K3NbO2SeS (Cm)

This crystal was derived from K3NbO2S2 (Fmm2; itself a constructed crystal) by replacing 50% of the S by Se in an ordered pattern.

Method
We optimised the atoms and lattice with plane-wave HSE06 in VASP, keeping the symmetry. We then ran SCAN (VASP) on the result. For comparison we relaxed it with r2SCAN (VASP).

Computing times, on virtual CPUs of a shared Intel Xeon server
Method | k-points | One run
HSE06 (VASP) | 2×2×2 | 5.7 min on 4 CPUs
r2SCAN (VASP) | 5×5×5 | 4.8 min on 2 CPUs
SCAN (VASP) | 5×5×5 | 6.6 min on 2 CPUs
rMS-RPBEl (VASP) | 5×5×5 | 4 min on 6 CPUs
DSH (VASP) | 3×3×3 | 7.5 min on 16 CPUs
One run is the wall time to compute the 8-atom cell from scratch, at fixed geometry with those k-points, plus any analysis of its bands, orbitals and charges, which differs between methods. One run of DSH (VASP) leaves out the run for its permittivity. Semilocal runs correct the energies, forces and stresses of HSE06 (VASP) for a coarse k-mesh, and a single run's time leaves them out.

The formation energy's elemental references include the S8 molecule. The HSE06 k-mesh is coarse, which can put its gap about 0.1 eV off.

Structure
The crystal is monoclinic (Cm). Its primitive cell in extended XYZ format, in Å:
8
Lattice="0 5.3116 4.7518 4.7406 0.0652 4.6777 4.7406 5.2464 0.074" pbc="T T T"
O 6.152 5.354 7.071
O 3.329 5.354 7.071
Se 4.741 3.257 4.7
S 4.741 7.409 4.836
K 4.741 10.508 4.844
K 2.322 2.625 2.522
K 7.16 7.937 7.273
Nb 4.741 5.38 5.982

Stability
At 0 K, PBEsol in the program VASP finds no imaginary vibration at the zone centre.

Properties
Property | HSE06 | r2SCAN | SCAN
Band gap (eV) | 3.99 | 3.38 | 3.38
Formation energy (eV/atom) | −1.831 | −1.939 | n/a
Volume per atom (Å³) | 29.08 | 28.23 | n/a
Bulk modulus (GPa) | 15 | 16 | n/a
Harmonic-mean electron mass (m_e) | n/a | 1.233 | 1.068

In HSE06 the gap is indirect; the valence edge is mainly Se p and S p. The hybrid DSH in the program VASP disagrees on the band gap, giving 5.45 eV. rMS-RPBEl in the program VASP disagrees on the volume per atom, giving 31.78 Å³. The machine-learned potential MACE-MPA-0+D3(BJ) has no result, as it relaxes the crystal to another structure.